Relaxed surfaces of MgPd2Sb (I4/mmm)

Miller indices refer to the conventional cell with roughly a = 4.5 Å, c = 13.1 Å. A slab's termination, or an adsorbate's site, needn't be the most stable one. Unless it was free, the lattice is the bulk crystal's, which may come from another functional.

A (114) slab with H added as an adsorbate (1 H, 8 Mg, 16 Pd and 8 Sb atoms), relaxed in RPBE with the first 16 atoms held:
33
Lattice="6.4648 0 0 3.2324 9.4755 0 0 0 21.4501" pbc="T T F"
Sb 3.232 6.089 5.722
Sb 3.232 1.266 5.781
Mg 6.465 1.388 5.942
Mg 6.465 6.06 5.965
Pd 1.701 3.686 6.152
Pd 4.764 3.686 6.152
Pd 4.872 8.431 6.172
Pd 8.058 8.431 6.172
Pd 1.686 1.315 8.189
Pd 4.778 1.315 8.189
Pd 4.76 6.072 8.194
Pd 8.17 6.072 8.194
Sb 6.465 3.756 8.31
Mg 3.232 3.757 8.379
Mg 6.465 8.44 8.37
Sb 3.232 8.514 8.363
Sb 3.232 1.577 10.568
Mg 6.465 1.64 10.574
Sb 6.465 6.357 10.56
Pd 1.695 4.03 10.742
Pd 4.77 4.03 10.742
Mg 3.232 6.344 10.655
Pd 4.795 8.749 10.787
Pd 8.135 8.749 10.787
Pd 1.596 1.676 12.771
Pd 4.869 1.676 12.771
Mg 6.465 4.055 12.982
Pd 4.812 6.428 12.973
Pd 8.118 6.428 12.973
Mg 6.465 8.717 13.038
Sb 3.232 3.989 13.182
Sb 3.232 8.847 13.167
H 6.465 6.212 13.726

A (114) slab with H added as an adsorbate (1 H, 8 Mg, 16 Pd and 8 Sb atoms), relaxed in RPBE with the first 16 atoms held:
33
Lattice="6.4648 0 0 3.2324 9.4755 0 0 0 21.4501" pbc="T T F"
Sb 3.232 6.089 5.722
Sb 3.232 1.266 5.781
Mg 6.465 1.388 5.942
Mg 6.465 6.06 5.965
Pd 1.701 3.686 6.152
Pd 4.764 3.686 6.152
Pd 4.872 8.431 6.172
Pd 8.058 8.431 6.172
Pd 1.686 1.315 8.189
Pd 4.778 1.315 8.189
Pd 4.76 6.072 8.194
Pd 8.17 6.072 8.194
Sb 6.465 3.756 8.31
Mg 3.232 3.757 8.379
Mg 6.465 8.44 8.37
Sb 3.232 8.514 8.363
Mg 6.465 1.719 10.538
Sb 3.232 1.659 10.643
Mg 3.232 6.409 10.563
Sb 6.465 6.432 10.571
Pd 1.686 4.103 10.721
Pd 4.779 4.103 10.721
Pd 4.774 8.888 10.834
Pd 8.155 8.889 10.834
Pd 1.489 1.764 12.816
Pd 4.976 1.764 12.816
Pd 4.818 6.431 12.763
Pd 8.111 6.431 12.763
Mg 6.465 4.161 12.985
Mg 6.464 8.766 13.033
Sb 3.232 4.116 13.189
Sb 3.232 8.737 13.189
H 6.464 2.219 13.774

A (114) slab with CO added as an adsorbate (1 C, 8 Mg, 1 O, 16 Pd and 8 Sb atoms), relaxed in RPBE with the first 16 atoms held:
34
Lattice="6.4648 0 0 3.2324 9.4755 0 0 0 21.4501" pbc="T T F"
Sb 3.232 6.089 5.722
Sb 3.232 1.266 5.781
Mg 6.465 1.388 5.942
Mg 6.465 6.06 5.965
Pd 1.701 3.686 6.152
Pd 4.764 3.686 6.152
Pd 4.872 8.431 6.172
Pd 8.058 8.431 6.172
Pd 1.686 1.315 8.189
Pd 4.778 1.315 8.189
Pd 4.76 6.072 8.194
Pd 8.17 6.072 8.194
Sb 6.465 3.756 8.31
Mg 3.232 3.757 8.379
Mg 6.465 8.44 8.37
Sb 3.232 8.514 8.363
Sb 3.232 1.587 10.543
Mg 6.465 1.602 10.539
Sb 6.465 6.362 10.522
Pd 1.708 4.05 10.731
Pd 4.757 4.05 10.731
Mg 3.232 6.355 10.716
Pd 4.808 8.692 10.837
Pd 8.121 8.692 10.837
Pd 1.585 1.684 12.739
Pd 4.88 1.684 12.739
Mg 6.465 3.95 12.927
Mg 6.465 8.904 13.043
Sb 3.232 4.029 13.148
Pd 5.047 6.466 13.087
Pd 7.883 6.466 13.087
Sb 3.232 8.847 13.189
C 6.465 6.357 14.577
O 6.465 6.293 15.754

A (114) slab with CO added as an adsorbate (1 C, 8 Mg, 1 O, 16 Pd and 8 Sb atoms), relaxed in RPBE with the first 16 atoms held:
34
Lattice="6.4648 0 0 3.2324 9.4755 0 0 0 21.4501" pbc="T T F"
Sb 3.232 6.089 5.722
Sb 3.232 1.266 5.781
Mg 6.465 1.388 5.942
Mg 6.465 6.06 5.965
Pd 1.701 3.686 6.152
Pd 4.764 3.686 6.152
Pd 4.872 8.431 6.172
Pd 8.058 8.431 6.172
Pd 1.686 1.315 8.189
Pd 4.778 1.315 8.189
Pd 4.76 6.072 8.194
Pd 8.17 6.072 8.194
Sb 6.465 3.756 8.31
Mg 3.232 3.757 8.379
Mg 6.465 8.44 8.37
Sb 3.232 8.514 8.363
Sb 3.261 1.573 10.552
Mg 6.467 1.625 10.556
Mg 3.177 6.344 10.601
Sb 6.501 6.373 10.623
Pd 1.722 4.008 10.738
Pd 4.762 4.044 10.71
Pd 4.795 8.771 10.731
Pd 8.13 8.683 10.934
Pd 4.695 6.432 12.741
Pd 1.619 1.732 12.755
Pd 4.893 1.677 12.763
Mg 6.471 4.036 12.922
Mg 6.395 8.835 13.034
Sb 3.305 3.987 13.16
Pd 7.947 6.542 13.197
Sb 3.31 8.916 13.191
C 7.457 6.389 15.042
O 7.236 6.307 16.176

A (114) slab (8 Mg, 16 Pd and 8 Sb atoms), relaxed in RPBE with the first 16 atoms held:
32
Lattice="6.4648 0 0 3.2324 9.4755 0 0 0 21.4501" pbc="T T F"
Sb 3.232 6.089 5.722
Sb 3.232 1.266 5.781
Mg 6.465 1.388 5.942
Mg 6.465 6.06 5.965
Pd 1.701 3.686 6.152
Pd 4.764 3.686 6.152
Pd 4.872 8.431 6.172
Pd 8.058 8.431 6.172
Pd 1.686 1.315 8.189
Pd 4.778 1.315 8.189
Pd 4.76 6.072 8.194
Pd 8.17 6.072 8.194
Sb 6.465 3.756 8.31
Mg 3.232 3.757 8.379
Mg 6.465 8.44 8.37
Sb 3.232 8.514 8.363
Sb 3.232 1.667 10.591
Mg 6.465 1.736 10.592
Mg 3.232 6.421 10.562
Sb 6.465 6.416 10.639
Pd 1.711 4.106 10.769
Pd 4.754 4.106 10.769
Pd 4.785 8.876 10.771
Pd 8.144 8.876 10.771
Pd 1.601 1.758 12.796
Pd 4.864 1.758 12.796
Pd 4.755 6.497 12.792
Pd 8.174 6.497 12.792
Mg 6.465 4.125 12.994
Mg 6.465 8.788 13.015
Sb 3.232 8.926 13.175
Sb 3.232 4.099 13.253
